Relaxed surfaces of Te5Zn4Ge (P3m1)

Miller indices refer to the conventional cell with roughly a = 4.3 Å, c = 35.2 Å. A slab's termination, or an adsorbate's site, needn't be the most stable one. Unless it was free, the lattice is the bulk crystal's, which may come from another functional.

A (11-20) slab (10 Ge, 50 Te and 40 Zn atoms), relaxed in r2SCAN+rVV10:
100
Lattice="7.4151 0 0 0 35.2323 0 0 0 22.8222" pbc="T T F"
Te 2.507 3.696 6.915
Te 4.968 7.195 6.909
Te 0.015 10.688 6.916
Te 2.466 14.207 6.911
Te 4.919 17.726 6.914
Te 7.382 21.23 6.903
Te 2.418 24.773 6.918
Te 4.794 28.277 7.02
Te 0.198 35.127 7.128
Te 2.489 31.621 7.179
Ge 7.114 29.539 7.368
Ge 4.662 33.12 7.388
Zn 4.74 4.744 7.639
Zn 7.201 8.233 7.644
Zn 2.24 11.752 7.638
Zn 4.691 15.269 7.638
Zn 7.153 18.776 7.633
Zn 2.184 22.309 7.635
Zn 2.281 1.273 7.684
Zn 4.612 25.83 7.74
Ge 1.174 33.21 8.995
Zn 6.411 0.92 9.212
Zn 1.416 4.421 9.193
Zn 3.883 7.949 9.179
Zn 6.342 11.465 9.176
Zn 1.383 14.978 9.175
Zn 3.836 18.501 9.177
Zn 6.297 21.991 9.168
Zn 1.335 25.522 9.176
Ge 3.512 29.762 9.194
Te 6.175 31.599 9.184
Te 6.338 3.559 9.267
Te 1.394 7.069 9.285
Te 3.851 10.594 9.277
Te 6.305 14.111 9.275
Te 1.348 17.622 9.275
Te 3.797 21.148 9.275
Te 6.271 24.629 9.279
Te 1.138 28.196 9.3
Te 3.908 35.176 9.262
Zn 2.517 0.874 11.411
Te 2.619 3.529 11.411
Zn 5.102 4.443 11.411
Te 5.061 7.093 11.411
Zn 0.137 7.974 11.411
Te 0.108 10.619 11.411
Zn 2.601 11.49 11.411
Te 2.564 14.134 11.411
Zn 5.057 15.007 11.411
Te 5.02 17.653 11.411
Zn 0.1 18.515 11.411
Te 0.061 21.157 11.411
Zn 2.546 22.051 11.411
Te 2.524 24.704 11.411
Zn 5.044 25.539 11.411
Te 4.857 28.142 11.411
Ge 7.205 29.458 11.411
Te 2.556 31.562 11.411
Ge 4.813 32.892 11.411
Te 0.104 35.186 11.411
Te 1.394 7.069 13.537
Te 3.851 10.594 13.545
Te 6.305 14.111 13.548
Te 1.348 17.622 13.548
Te 3.797 21.148 13.547
Te 6.271 24.629 13.544
Te 1.138 28.196 13.522
Zn 6.411 0.92 13.61
Te 6.338 3.559 13.556
Zn 1.416 4.421 13.629
Zn 3.883 7.949 13.643
Zn 6.342 11.465 13.646
Zn 1.383 14.978 13.647
Zn 3.836 18.501 13.645
Zn 1.335 25.522 13.647
Ge 3.512 29.762 13.628
Te 6.175 31.599 13.639
Te 3.908 35.176 13.56
Zn 6.297 21.991 13.654
Ge 1.174 33.21 13.827
Zn 2.281 1.273 15.138
Zn 4.612 25.83 15.083
Zn 4.74 4.744 15.183
Zn 7.201 8.233 15.178
Zn 2.24 11.752 15.184
Zn 4.691 15.269 15.185
Zn 7.153 18.776 15.189
Zn 2.184 22.309 15.187
Ge 4.662 33.12 15.434
Ge 7.114 29.539 15.454
Te 2.489 31.621 15.643
Te 0.198 35.127 15.694
Te 4.794 28.277 15.802
Te 2.507 3.696 15.907
Te 4.968 7.195 15.913
Te 0.015 10.688 15.906
Te 2.466 14.207 15.911
Te 4.919 17.726 15.908
Te 7.382 21.23 15.92
Te 2.418 24.773 15.904

A (11-21) slab (10 Ge, 50 Te and 40 Zn atoms), relaxed in r2SCAN+rVV10 with the first 38 atoms held:
100
Lattice="7.4151 0 0 3.7075 35.2972 0 0 0 24.8142" pbc="T T F"
Zn 3.708 18.414 10.393
Te 3.708 21.046 10.553
Zn 6.179 21.928 10.606
Te 6.179 24.562 10.766
Zn 8.651 25.436 10.819
Te 8.651 28.069 10.979
Ge 3.708 29.469 11.064
Te 6.179 31.489 11.187
Ge 8.651 32.924 11.274
Te 3.708 35.045 11.403
Zn 2.472 0.727 11.463
Te 2.472 3.349 11.622
Zn 4.943 4.227 11.675
Te 4.943 6.86 11.835
Zn 7.415 7.742 11.889
Te 7.415 10.374 12.049
Zn 2.472 11.256 12.102
Te 2.472 13.888 12.262
Zn 4.943 14.77 12.316
Te 4.943 17.402 12.476
Zn 7.415 18.284 12.529
Te 7.415 20.916 12.689
Zn 2.472 21.798 12.743
Te 9.887 24.432 12.903
Zn 4.943 25.306 12.956
Te 4.943 27.94 13.116
Ge 7.415 29.339 13.201
Te 9.887 31.359 13.324
Ge 4.943 32.794 13.411
Te 7.415 34.915 13.54
Zn 6.179 0.597 13.599
Te 6.179 3.219 13.759
Zn 1.236 4.097 13.812
Te 1.236 6.73 13.972
Zn 3.708 7.612 14.026
Te 3.708 10.244 14.185
Zn 6.179 11.126 14.239
Te 6.179 13.758 14.399
Te 2.373 3.721 7.146
Te 3.712 35.245 7.213
Te 4.841 7.239 7.347
Te 7.314 10.741 7.564
Zn 2.128 1.257 7.846
Te 2.368 14.248 7.785
Zn 4.59 4.744 7.933
Zn 7.071 8.243 8.137
Te 4.792 17.784 8.059
Te 7.258 21.299 8.269
Zn 2.128 11.749 8.355
Te 9.719 24.83 8.48
Zn 4.586 15.277 8.585
Zn 7.031 18.797 8.806
Te 4.813 28.324 8.773
Zn 9.49 22.322 9.013
Zn 6.088 0.89 9.239
Te 9.808 31.66 9.187
Ge 4.456 33.386 9.198
Zn 4.514 25.834 9.293
Ge 7.164 29.648 9.273
Te 7.426 35.139 9.323
Zn 1.299 4.355 9.446
Te 6.213 3.502 9.502
Te 1.265 6.992 9.711
Zn 3.762 7.856 9.655
Te 3.738 10.492 9.925
Zn 6.232 11.366 9.871
Te 6.203 14.003 10.135
Zn 8.696 14.875 10.089
Te 8.653 17.514 10.348
Zn 8.684 14.605 14.534
Te 8.673 17.257 14.602
Zn 3.755 18.115 14.754
Te 3.732 20.769 14.816
Zn 6.235 21.609 14.977
Te 6.219 24.256 15.011
Zn 2.24 0.887 15.205
Zn 8.706 25.125 15.187
Te 8.627 27.809 15.271
Zn 4.56 4.324 15.447
Ge 3.663 29.253 15.454
Te 6.276 31.18 15.46
Ge 8.8 32.641 15.527
Zn 7.036 7.823 15.653
Te 3.74 34.889 15.763
Zn 2.089 11.309 15.882
Te 2.317 3.267 16.095
Zn 4.572 14.81 16.112
Te 4.799 6.735 16.278
Zn 7.069 18.305 16.32
Te 7.257 10.237 16.494
Zn 9.541 21.823 16.532
Zn 4.578 25.334 16.652
Te 2.341 13.714 16.761
Te 4.831 17.221 16.977
Te 7.315 20.715 17.196
Ge 7.187 29.081 17.218
Ge 4.782 32.76 17.289
Te 9.79 24.242 17.399
Te 4.843 27.736 17.523
Te 10.06 31.201 17.48

A (11-22) slab (10 Ge, 50 Te and 40 Zn atoms), relaxed in r2SCAN+rVV10 with the first 44 atoms held:
100
Lattice="7.4151 0 0 0 35.4914 0 0 0 26.3357" pbc="T T F"
Te 6.179 13.812 10.964
Te 2.472 31.445 10.95
Zn 1.236 14.689 11.07
Ge 4.943 32.873 11.124
Te 1.236 17.307 11.388
Te 0 34.982 11.38
Zn 2.472 0.465 11.498
Zn 3.708 18.184 11.495
Te 2.472 3.072 11.815
Te 3.708 20.802 11.813
Zn 4.943 3.946 11.921
Zn 6.179 21.679 11.92
Te 4.943 6.564 12.239
Te 6.179 24.298 12.238
Zn 0 7.441 12.346
Zn 1.236 25.167 12.344
Te 0 10.059 12.664
Te 1.236 27.787 12.662
Zn 2.472 10.936 12.771
Ge 3.708 29.178 12.831
Te 2.472 13.554 13.089
Te 6.179 31.187 13.075
Zn 4.943 14.431 13.195
Ge 1.236 32.615 13.249
Te 4.943 17.049 13.513
Te 3.708 34.724 13.505
Zn 6.179 0.206 13.623
Zn 0 17.925 13.62
Te 6.179 2.814 13.94
Te 0 20.544 13.938
Zn 1.236 3.687 14.046
Zn 2.472 21.421 14.045
Te 1.236 6.306 14.364
Te 2.472 24.04 14.363
Zn 3.708 7.183 14.471
Zn 4.943 24.909 14.468
Te 3.708 9.801 14.789
Te 4.943 27.529 14.787
Zn 6.179 10.678 14.895
Ge 0 28.92 14.956
Te 6.179 13.296 15.214
Te 2.472 30.929 15.2
Zn 1.236 14.172 15.32
Ge 4.943 32.357 15.373
Te 0.03 35.371 7.233
Te 2.374 3.688 7.372
Te 4.838 7.206 7.783
Zn 2.126 1.182 7.918
Zn 4.587 4.678 8.216
Te 7.31 10.695 8.215
Zn 7.066 8.165 8.633
Te 2.318 14.205 8.699
Te 6.083 31.709 8.961
Zn 2.115 11.671 9.075
Te 4.786 17.711 9.123
Ge 0.832 33.371 9.173
Zn 6.122 0.747 9.288
Te 3.74 35.198 9.329
Zn 4.551 15.181 9.503
Te 7.265 21.209 9.552
Te 6.211 3.346 9.707
Zn 1.293 4.201 9.697
Zn 7.023 18.679 9.929
Te 2.327 24.714 9.976
Te 1.264 6.819 10.126
Zn 3.759 7.69 10.123
Zn 2.089 22.186 10.352
Te 4.706 28.232 10.416
Te 3.734 10.309 10.55
Zn 6.228 11.187 10.553
Zn 4.539 25.704 10.838
Ge 7.035 29.735 10.78
Zn 2.204 0.365 15.263
Te 1.261 16.799 15.627
Zn 4.555 3.807 15.691
Zn 3.765 17.632 15.833
Te 0.002 34.555 15.814
Zn 7.034 7.296 16.108
Te 3.739 20.277 16.058
Te 2.314 2.705 16.268
Zn 6.241 21.103 16.259
Zn 2.083 10.782 16.534
Te 6.232 23.748 16.458
Te 4.798 6.166 16.664
Zn 1.311 24.578 16.679
Te 1.267 27.248 16.878
Zn 4.563 14.258 16.975
Ge 3.755 28.607 17.019
Te 7.26 9.656 17.09
Ge 1.089 32.331 17.155
Te 6.256 30.745 17.328
Zn 7.075 17.742 17.41
Te 2.315 13.147 17.515
Zn 2.153 21.246 17.842
Te 4.842 16.607 17.997
Zn 4.627 24.736 18.186
Te 7.334 20.101 18.426
Te 2.411 23.619 18.855
Ge 7.314 28.527 18.869
Te 4.987 27.134 19.086

A (11-23) slab (10 Ge, 50 Te and 40 Zn atoms), relaxed in r2SCAN+rVV10 with the first 49 atoms held:
100
Lattice="7.4151 0 0 3.7075 35.8127 0 0 0 27.9993" pbc="T T F"
Zn 2.472 0.205 11.518
Te 9.887 24.336 11.564
Zn 4.943 25.197 11.721
Te 6.179 13.56 11.776
Zn 8.651 14.429 11.934
Te 2.472 2.789 11.989
Zn 4.943 3.654 12.146
Te 4.943 27.793 12.195
Te 8.651 17.024 12.407
Ge 7.415 29.172 12.446
Te 4.943 6.249 12.619
Zn 3.708 17.893 12.566
Zn 7.415 7.118 12.778
Te 9.887 31.163 12.809
Te 3.708 20.487 13.039
Ge 4.943 32.578 13.067
Zn 6.179 21.357 13.197
Te 7.415 9.713 13.251
Zn 2.472 10.582 13.409
Te 7.415 34.668 13.448
Zn 9.887 35.633 13.623
Te 6.179 23.952 13.67
Zn 8.651 24.814 13.827
Te 2.472 13.176 13.882
Zn 4.943 14.045 14.04
Te 6.179 2.405 14.094
Zn 1.236 3.27 14.252
Te 8.651 27.41 14.3
Te 4.943 16.64 14.513
Ge 3.708 28.789 14.552
Te 1.236 5.866 14.725
Zn 7.415 17.509 14.672
Zn 3.708 6.734 14.884
Te 6.179 30.779 14.915
Te 7.415 20.104 15.145
Ge 8.651 32.194 15.172
Zn 2.472 20.973 15.303
Te 3.708 9.329 15.357
Zn 6.179 10.198 15.515
Te 3.708 34.284 15.553
Zn 6.179 35.25 15.729
Te 2.472 23.568 15.776
Zn 4.943 24.43 15.933
Te 6.179 12.793 15.988
Zn 8.651 13.661 16.146
Te 2.472 2.021 16.2
Zn 4.943 2.887 16.358
Te 4.943 27.026 16.406
Te 8.651 16.256 16.619
Te 3.781 35.718 7.101
Te 2.347 3.795 7.559
Zn 2.079 1.279 7.883
Te 4.851 7.166 8.216
Zn 4.59 4.626 8.492
Te 7.312 10.611 8.846
Zn 7.078 8.069 9.125
Ge 5.108 33.82 9.102
Te 7.385 35.498 9.218
Zn 6.302 0.579 9.265
Te 2.311 14.078 9.535
Zn 2.115 11.533 9.765
Te 6.186 3.146 9.887
Zn 1.286 4.029 9.95
Te 4.767 17.541 10.159
Zn 4.544 15.001 10.396
Te 1.262 6.619 10.53
Zn 3.758 7.5 10.579
Te 7.218 20.992 10.779
Te 6.207 31.593 10.774
Zn 7.001 18.447 11.026
Te 3.734 10.086 11.155
Zn 6.229 10.969 11.211
Ge 8.4 32.998 11.333
Te 3.74 35.059 11.273
Zn 9.468 21.834 11.625
Zn 7.024 6.695 16.564
Ge 7.382 28.421 16.713
Zn 3.742 17.075 16.859
Te 9.927 30.409 16.909
Te 4.846 5.433 17.022
Zn 2.065 10.186 17.159
Te 3.712 19.695 17.242
Ge 4.835 31.674 17.219
Zn 6.21 20.512 17.484
Te 7.245 9.02 17.635
Zn 4.551 13.635 17.802
Te 6.191 23.131 17.832
Zn 8.662 24.016 18.093
Te 2.305 12.487 18.271
Zn 7.04 17.089 18.449
Te 8.638 26.633 18.421
Ge 3.914 28.115 18.738
Te 4.81 15.915 18.961
Te 6.201 29.929 19.016
Zn 9.518 20.57 19.06
Te 7.295 19.379 19.59
Zn 4.523 24.031 19.562
Te 9.744 22.869 20.199
Ge 7.176 27.732 20.459
Te 4.853 26.328 20.661
